Relaxed surfaces of K2GeSe3 (P-1)

Miller indices refer to the conventional cell with roughly a = 6.9 Å, b = 7.4 Å, c = 8.6 Å, alpha = 75.3°, beta = 73.2°, gamma = 66.8°. A slab's termination, or an adsorbate's site, needn't be the most stable one. Unless it was free, the lattice is the bulk crystal's, which may come from another functional.

A (110) slab (4 Ge, 8 K and 12 Se atoms), relaxed in r2SCAN+rVV10:
24
Lattice="7.8175 0 0 -0.0642 8.4965 0 0 0 25.4715" pbc="T T F"
K -0.033 7.906 8.076
Se 2.304 1.74 8.226
Se 3.156 6.469 8.356
K 4.848 3.637 8.962
Ge 3.448 0.163 9.426
Se 7.601 5.248 9.858
Se 5.601 0.668 10.12
Ge 1.967 5.774 10.364
K 0.503 2.357 11.14
Se 2.125 7.986 11.401
Se 3.149 4.315 11.7
K 5.553 6.519 12.199
K 4.297 1.506 13.272
Se 6.701 3.711 13.771
Se 7.725 0.04 14.07
K 1.529 5.668 14.331
Ge 0.065 2.251 15.107
Se 4.249 7.357 15.351
Se 2.248 2.777 15.613
Ge 6.402 7.862 16.046
K 5.002 4.389 16.509
Se 6.693 1.556 17.115
Se 7.545 6.285 17.245
K 2.065 0.119 17.396

A (101) slab (4 Ge, 8 K and 12 Se atoms), relaxed in r2SCAN+rVV10:
24
Lattice="7.3708 0 0 -0.412 9.1585 0 0 0 24.6141" pbc="T T F"
K 5.319 0.838 7.875
Se 2.687 7.604 7.902
Se 1.644 2.094 7.991
K 0.311 5.468 8.482
Se 4.974 3.808 9.098
Ge 1.482 9.107 9.127
Ge 2.941 3.029 9.839
Se 6.849 8.35 10.005
K 4.201 6.514 10.746
Se 3.283 0.89 10.917
Se 1.684 4.376 11.23
K 6.678 2.078 11.571
K 0.557 7.063 13.043
Se 5.551 4.765 13.384
Se 3.951 8.252 13.697
K 3.034 2.627 13.868
Se 0.385 0.791 14.609
Ge 4.294 6.112 14.775
Ge 5.753 0.034 15.487
Se 2.26 5.333 15.516
K 6.924 3.673 16.132
Se 5.591 7.047 16.623
Se 4.547 1.537 16.712
K 1.916 8.303 16.739

A (211) slab (8 Ge, 16 K and 24 Se atoms), relaxed in r2SCAN+rVV10:
48
Lattice="9.6435 0 0 -2.1154 11.3061 0 0 0 29.2318" pbc="T T F"
Se 6.44 4.146 7.733
Se 6.098 0.542 9.338
Ge 7.202 2.572 9.395
K -0.335 5.76 9.402
Se -0.133 2.536 9.546
Ge 5.474 5.416 9.536
Se 3.167 5.45 9.578
K 3.258 2.203 9.722
K 3.491 8.67 9.654
K 6.991 10.653 9.712
Se 6.528 7.458 9.783
Se 0.409 9.993 11.045
Se 6.273 3.843 11.257
K 5.627 0.637 12.74
Se 0.222 6.398 12.673
Ge 1.243 8.455 12.782
K -0.446 3.18 12.862
K 3.302 5.257 12.929
Se 3.538 8.597 12.918
Ge -0.528 11.253 12.93
Se 6.816 11.167 12.987
Se 2.631 1.989 13.1
K 6.889 7.841 13.104
Se 6.204 4.721 14.619
Se 0.272 9.685 14.613
Se 5.961 1.111 16.132
K -0.412 6.566 16.127
Se -0.34 3.24 16.245
Ge 7.005 3.153 16.302
Se 2.938 5.809 16.314
K 3.175 9.149 16.303
Ge 5.233 5.952 16.45
K 6.922 11.227 16.37
K 2.965 2.463 16.491
Se 6.254 8.009 16.558
Se 0.204 10.563 17.975
Se 6.067 4.413 18.187
Se -0.051 6.949 19.449
K 5.334 0.897 19.51
K -0.515 3.753 19.519
K 2.986 5.736 19.578
Se 8.725 0.565 19.686
Ge 1.002 8.991 19.696
Se 3.31 8.957 19.654
Ge 1.39 0.528 19.837
K 6.811 8.646 19.83
Se 2.494 2.558 19.894
Se 0.037 10.261 21.499

A (210) slab (8 Ge, 16 K and 24 Se atoms), relaxed in r2SCAN+rVV10:
48
Lattice="8.4967 0 0 -1.9138 13.4476 0 0 0 29.0895" pbc="T T F"
K -0.557 12.425 8.029
Se 4.261 0.688 8.153
Se 8.028 1.568 8.391
Se 5.026 11.214 8.724
Ge 4.558 13.438 8.991
K 5.718 3.703 9.089
Ge 3.646 0.949 10.47
K 2.527 10.513 10.728
Se 3.146 3.146 10.933
K 1.66 5.947 11.158
Se 4.518 7.704 11.211
Se 0.249 12.782 11.204
Se 5.828 0.339 11.344
Se -0.194 8.627 11.416
K 0.231 1.947 11.711
Se 7.181 4.843 11.826
K 6.091 11.018 12.037
Ge 6.727 7.092 12.076
Ge 3.897 8.007 13.552
K 4.561 3.975 13.808
Se 3.44 10.233 13.915
K 1.714 13.066 14.236
Se 2.417 6.429 14.337
Se 6.116 7.438 14.391
Se 6.504 1.27 14.698
Se 1.706 2.279 14.752
K 0.495 9.09 14.854
Se -1.231 11.922 15.174
K -0.438 4.733 15.282
Ge 0.226 0.701 15.537
Ge 5.893 1.616 17.013
K 4.615 11.138 17.053
Se 5.439 3.865 17.264
K 3.892 6.761 17.379
Se 4.318 0.081 17.673
Se 6.792 8.369 17.746
Se 8.101 1.004 17.879
K 2.463 2.761 17.931
Se 1.961 9.374 17.886
Se 0.977 5.562 18.156
K -0.318 11.642 18.361
Ge 0.477 7.759 18.619
K 6.902 5.005 20.001
Ge 6.148 8.718 20.099
Se 5.68 10.942 20.365
Se 4.592 7.14 20.698
Se -0.138 8.02 20.936
K 2.766 9.731 21.06

A (100) slab (4 Ge, 8 K and 12 Se atoms), relaxed in r2SCAN+rVV10:
24
Lattice="7.3708 0 0 2.2743 8.1867 0 0 0 26.5505" pbc="T T F"
K 2.221 0.939 8.017
Se 4.908 5.954 8.09
Se 1.463 4.144 8.816
Ge 2.962 6.056 9.282
Se 9.12 8.022 9.37
K 5.689 3.089 9.583
K 6.732 6.477 11.029
Se 3.277 1.484 11.08
Ge 1.995 3.409 11.061
Se 3.445 5.29 11.552
Se 7.458 3.466 12.354
K 0.643 0.221 12.614
K 4.729 2.504 13.937
Se 7.559 7.446 14.197
Se 4.201 5.622 14.999
Se 2.096 1.242 15.47
K 8.286 4.435 15.521
Ge 5.652 7.503 15.489
K 9.329 7.823 16.968
Se 5.898 2.89 17.181
Ge 4.684 4.856 17.268
Se 6.184 6.768 17.735
K 3.152 1.787 18.533
Se 2.739 4.958 18.461

A (111) slab (4 Ge, 8 K and 12 Se atoms), relaxed in r2SCAN+rVV10:
24
Lattice="7.8175 0 0 3.3364 8.5391 0 0 0 25.7224" pbc="T T F"
K 8.04 2.12 7.97
Se 7.741 5.296 8.35
Se 3.556 6.966 8.495
Se 3.047 3.126 9.296
Ge 9.836 5.196 9.271
K 7.4 8.354 9.332
Se 6.618 1.311 10.748
Ge 3.359 7.879 10.727
K 5.511 4.626 10.96
Se 9.801 6.088 11.567
Se 5.376 7.856 11.854
K 1.474 2.538 12.294
K 8.183 8.51 13.428
Se 4.281 3.192 13.868
Se 7.673 4.959 14.156
K 4.146 6.421 14.763
Se 7.52 1.197 14.975
Ge 6.298 3.169 14.996
K 2.258 2.694 16.391
Se 6.61 7.922 16.426
Ge 7.639 5.851 16.451
Se 6.102 4.081 17.227
Se 9.734 5.752 17.372
K 6.098 0.388 17.753
